Relaxed structures: R-3m NaTlO2(10-14) on P3221 SiO2(10-11)

3 cells of NaTlO2(10-14) on 2 of SiO2(10-11), with [3-2-1-1] along [2-1-1-3]; the film is strained by +3.1% and −3.6% in the plane and +0.9% along its normal. The learned potential PET-MAD placed the film on the substrate, for up to three pairs of terminations. DFT then relaxed up to 6 Å on each side of the interface, with the rest of the substrate held and the rest of the film rigid, and the same atoms of each slab alone.

The interface (30 Na, 132 O, 36 Si and 30 Tl atoms), relaxed in r2SCAN+rVV10:
228
Lattice="2.437 6.8404 0 -9.748 0 0 0 0 56" pbc="T T F"
O -6.531 0.142 6.883
O -1.657 0.142 6.883
O -6.568 5.485 7.03
O -1.694 5.485 7.03
Si -2.732 6.693 7.493
Si 2.142 6.693 7.493
O -8.046 3.316 7.615
O -3.172 3.316 7.615
Si -6.868 4.304 8.073
Si -1.994 4.304 8.073
O -9.238 1.047 8.227
O -4.364 1.047 8.227
Si -4.204 2.579 8.62
Si 0.67 2.579 8.62
O -5.615 3.442 8.637
O -0.741 3.442 8.637
O -7.765 5.482 9.072
O -2.891 5.482 9.072
O -8.293 2.608 10.07
O -3.419 2.608 10.07
O -6.335 0.697 10.441
O -1.461 0.697 10.441
Si -3.702 5.924 10.462
Si 1.172 5.924 10.462
O -5.158 5.261 10.663
O -0.284 5.261 10.663
Si -7.229 1.904 11.08
Si -2.355 1.904 11.08
O -7.618 5.372 11.638
O -2.744 5.372 11.638
O -6.204 3.045 11.659
O -1.33 3.045 11.659
Si -6.179 4.657 11.785
Si -1.305 4.657 11.785
O -8.073 1.264 12.295
O -3.199 1.264 12.295
O -5.636 5.041 13.254
O -0.762 5.041 13.254
Si -8.616 1.648 13.764
Si -3.742 1.648 13.764
O -3.767 3.26 13.89
O 1.107 3.26 13.89
O -5.219 1.033 13.959
O -0.345 1.033 13.959
Si -4.701 4.455 14.435
Si 0.173 4.455 14.435
O -7.656 1.036 14.912
O -2.782 1.036 14.912
O -3.767 5.65 14.98
O 1.107 5.65 14.98
Si -6.179 0.421 15.107
Si -1.305 0.421 15.107
O -5.636 3.869 15.617
O -0.762 3.869 15.617
O -5.636 0.805 16.575
O -0.762 0.805 16.575
Si -6.179 4.253 17.085
Si -1.305 4.253 17.085
O -6.204 5.864 17.212
O -1.33 5.864 17.212
O -7.656 3.638 17.28
O -2.782 3.638 17.28
Si -9.575 0.219 17.757
Si -4.701 0.219 17.757
O -5.219 3.641 18.233
O -0.345 3.641 18.233
O -8.641 1.414 18.302
O -3.767 1.414 18.302
Si -8.616 3.026 18.428
Si -3.742 3.026 18.428
O -3.199 6.474 18.939
O 1.675 6.474 18.939
O -8.073 3.41 19.897
O -3.199 3.41 19.897
Si -6.195 0.015 20.403
Si -1.318 0.009 20.402
O -6.219 1.628 20.545
O -1.344 1.622 20.537
O -0.362 6.221 20.532
O -5.237 6.24 20.58
Si -7.144 2.832 21.088
Si -2.274 2.818 21.089
O -2.789 6.24 21.538
O 2.077 6.235 21.55
O -6.209 4.023 21.637
O -1.336 4.015 21.633
Si -1.307 5.634 21.708
Si -6.183 5.641 21.753
O -3.185 2.213 22.285
O -8.079 2.252 22.28
O -0.692 6.086 23.122
O -5.615 6.058 23.197
Si -8.625 2.631 23.745
Si -3.73 2.634 23.744
O -3.778 4.238 23.791
O 1.094 4.237 23.897
O -0.315 1.933 23.988
O -5.177 1.951 24.003
Si -4.801 5.347 24.427
Si 0.045 5.397 24.386
O -7.656 1.995 24.904
O -2.777 2.033 24.931
O -3.826 6.573 25.009
O 0.984 6.595 25.037
Si -6.162 1.363 25.13
Si -1.3 1.383 25.146
O -1.021 4.759 25.365
O -5.707 4.728 25.541
Na -7.409 5.654 26.565
O -5.784 1.642 26.692
O -0.822 1.726 26.666
Na -3.357 1.748 27.264
Tl -0.993 4.16 27.407
Tl -8.321 1.77 27.482
Na -5.473 3.813 27.477
Tl -3.441 6.183 27.515
O 1.271 3.835 27.589
O -3.169 4.026 27.691
O -5.577 6.598 27.694
O -1.278 6.405 27.772
O -0.836 4.105 29.818
O -8.192 1.888 29.889
O -5.897 3.909 29.93
Tl -8.285 4.081 29.932
O -3.368 6.473 29.937
Na -0.964 1.781 30.019
Na -3.326 4.054 29.988
Tl -0.95 6.349 29.95
Na -5.847 6.353 29.977
O -3.479 1.733 30.07
Tl -5.853 1.752 30.05
O 1.421 6.273 30.075
O -5.742 1.857 32.303
O -8.179 4.138 32.303
O -0.868 6.418 32.303
O -1.021 1.741 32.425
Na -8.256 1.799 32.364
Tl -3.382 1.799 32.363
O -3.458 4.021 32.425
Tl -5.819 4.079 32.363
Na -0.945 4.079 32.364
O -5.895 6.301 32.425
Na -3.382 6.359 32.364
Tl 1.492 6.359 32.363
Na -5.799 1.818 34.749
Tl -0.925 1.818 34.749
O -3.285 1.876 34.688
Na -8.236 4.098 34.749
Tl -3.362 4.098 34.749
O -5.722 4.156 34.688
Tl -5.799 6.378 34.749
Na -0.925 6.378 34.749
O 1.589 6.436 34.688
O -8.312 1.76 34.81
O -1.001 4.04 34.81
O -3.438 6.32 34.81
Tl -8.216 1.837 37.134
Na -3.342 1.837 37.134
O -0.827 1.895 37.073
Na -5.779 4.117 37.134
Tl -0.905 4.117 37.134
O -3.264 4.175 37.073
Tl -3.342 6.397 37.134
Na 1.532 6.397 37.134
O -5.701 6.455 37.073
O -5.855 1.779 37.195
O -8.292 4.059 37.195
O -0.981 6.339 37.195
O -8.118 1.914 39.458
Tl -5.759 1.855 39.519
Na -0.884 1.855 39.519
Tl -8.196 4.136 39.519
Na -3.321 4.136 39.519
O -0.807 4.194 39.458
Na -5.758 6.416 39.519
Tl -0.885 6.416 39.519
O -3.244 6.474 39.458
O -3.397 1.798 39.58
O -5.834 4.078 39.58
O 1.477 6.358 39.58
O -5.661 1.933 41.843
O -8.098 4.213 41.843
O -0.787 6.493 41.843
Na -8.175 1.874 41.904
Tl -3.302 1.874 41.904
Tl -5.739 4.154 41.904
Na -0.864 4.154 41.904
Na -3.301 6.434 41.904
Tl 1.572 6.434 41.904
O -0.94 1.816 41.965
O -3.377 4.096 41.965
O -5.814 6.377 41.965
O -3.204 1.952 44.228
O -5.641 4.232 44.228
O 1.67 6.512 44.228
Na -5.718 1.893 44.289
Tl -0.845 1.893 44.289
Na -8.155 4.173 44.289
Tl -3.282 4.173 44.289
Tl -5.719 6.453 44.289
Na -0.844 6.453 44.289
O -8.231 1.835 44.35
O -0.92 4.115 44.35
O -3.357 6.395 44.35
O -0.754 1.983 46.623
O -3.191 4.263 46.623
O -5.628 6.543 46.623
Tl -8.133 1.921 46.673
O -5.786 1.852 46.698
Na -3.262 1.91 46.652
O -8.223 4.132 46.698
Na -5.699 4.191 46.652
Tl -0.822 4.201 46.673
O -0.912 6.412 46.698
Tl -3.259 6.481 46.673
Na 1.612 6.471 46.652
Tl -5.618 1.958 49.035
O -8.103 2.1 49.02
Tl -8.055 4.238 49.035
O -0.792 4.38 49.02
Tl -0.744 6.518 49.035
O -3.229 6.66 49.02
O -3.281 1.771 49.112
Na -0.831 1.909 49.093
O -5.718 4.051 49.112
Na -3.268 4.189 49.093
O 1.593 6.332 49.112
Na -5.705 6.47 49.093

The strained slab of R-3m NaTlO2(10-14) alone (30 Na, 60 O and 30 Tl atoms), relaxed in r2SCAN+rVV10:
120
Lattice="2.437 6.8404 0 -9.748 0 0 0 0 35.84" pbc="T T F"
O -0.937 1.936 7.131
O -3.374 4.216 7.131
O -5.811 6.496 7.131
O -5.854 1.593 7.22
Tl -8.344 1.743 7.213
Na -3.387 1.79 7.153
O -8.292 3.872 7.22
Tl -1.033 4.023 7.213
Na -5.823 4.069 7.152
O -0.98 6.153 7.22
Tl -3.47 6.303 7.213
Na 1.487 6.351 7.153
O -8.176 1.853 9.54
O -0.865 4.133 9.54
O -3.302 6.413 9.54
O -3.461 1.711 9.617
Tl -5.827 1.778 9.574
Na -0.955 1.79 9.592
O -5.897 3.991 9.617
Tl -8.264 4.058 9.574
Na -3.392 4.071 9.592
Tl -0.953 6.338 9.574
O 1.414 6.271 9.617
Na -5.829 6.351 9.592
O -5.732 1.863 11.897
O -8.169 4.143 11.897
O -0.858 6.423 11.897
O -1.011 1.746 12.019
Na -8.246 1.804 11.958
Tl -3.372 1.804 11.958
O -3.448 4.026 12.019
Tl -5.809 4.084 11.958
Na -0.935 4.084 11.958
O -5.885 6.306 12.019
Na -3.372 6.364 11.958
Tl 1.501 6.364 11.958
Na -5.789 1.823 14.343
Tl -0.915 1.823 14.343
O -3.275 1.881 14.282
Na -8.226 4.103 14.343
Tl -3.352 4.103 14.343
O -5.712 4.161 14.282
Tl -5.789 6.383 14.343
Na -0.915 6.383 14.343
O 1.599 6.442 14.282
O -8.302 1.765 14.404
O -0.991 4.045 14.404
O -3.428 6.325 14.404
Tl -8.206 1.842 16.728
Na -3.332 1.842 16.728
O -0.817 1.9 16.667
Na -5.769 4.122 16.728
Tl -0.895 4.122 16.728
O -3.254 4.18 16.667
Tl -3.332 6.402 16.728
Na 1.542 6.402 16.728
O -5.691 6.46 16.667
O -5.845 1.784 16.789
O -8.282 4.064 16.789
O -0.971 6.344 16.789
O -8.108 1.919 19.053
Tl -5.749 1.861 19.114
Na -0.875 1.861 19.114
Tl -8.186 4.141 19.114
Na -3.312 4.141 19.114
O -0.797 4.199 19.053
Na -5.749 6.421 19.114
Tl -0.875 6.421 19.114
O -3.234 6.479 19.053
O -3.388 1.803 19.175
O -5.825 4.083 19.175
O 1.486 6.363 19.175
O -5.651 1.938 21.438
O -8.088 4.218 21.438
O -0.777 6.498 21.438
Na -8.165 1.879 21.499
Tl -3.292 1.879 21.499
Tl -5.729 4.16 21.499
Na -0.854 4.16 21.499
Na -3.292 6.44 21.499
Tl 1.582 6.44 21.499
O -0.93 1.821 21.56
O -3.367 4.101 21.56
O -5.804 6.382 21.56
O -3.194 1.957 23.823
O -5.631 4.237 23.823
O 1.68 6.517 23.823
O -8.221 1.84 23.945
Na -5.708 1.898 23.884
Tl -0.835 1.898 23.884
O -0.91 4.12 23.945
Na -8.145 4.178 23.884
Tl -3.272 4.178 23.884
O -3.347 6.401 23.945
Tl -5.709 6.458 23.884
Na -0.834 6.458 23.884
Na -3.252 1.916 26.247
O -0.744 1.988 26.217
Na -5.689 4.196 26.247
O -3.181 4.268 26.217
O -5.618 6.548 26.217
Na 1.622 6.476 26.247
Tl -8.123 1.926 26.268
O -5.776 1.857 26.292
O -8.213 4.138 26.292
Tl -0.812 4.206 26.268
O -0.902 6.418 26.292
Tl -3.249 6.486 26.268
Tl -5.608 1.963 28.63
O -8.093 2.105 28.615
Tl -8.045 4.243 28.63
O -0.782 4.385 28.615
Tl -0.734 6.523 28.63
O -3.219 6.665 28.615
O -3.271 1.776 28.707
Na -0.821 1.914 28.688
O -5.708 4.056 28.707
Na -3.258 4.194 28.688
O 1.603 6.337 28.707
Na -5.695 6.475 28.688
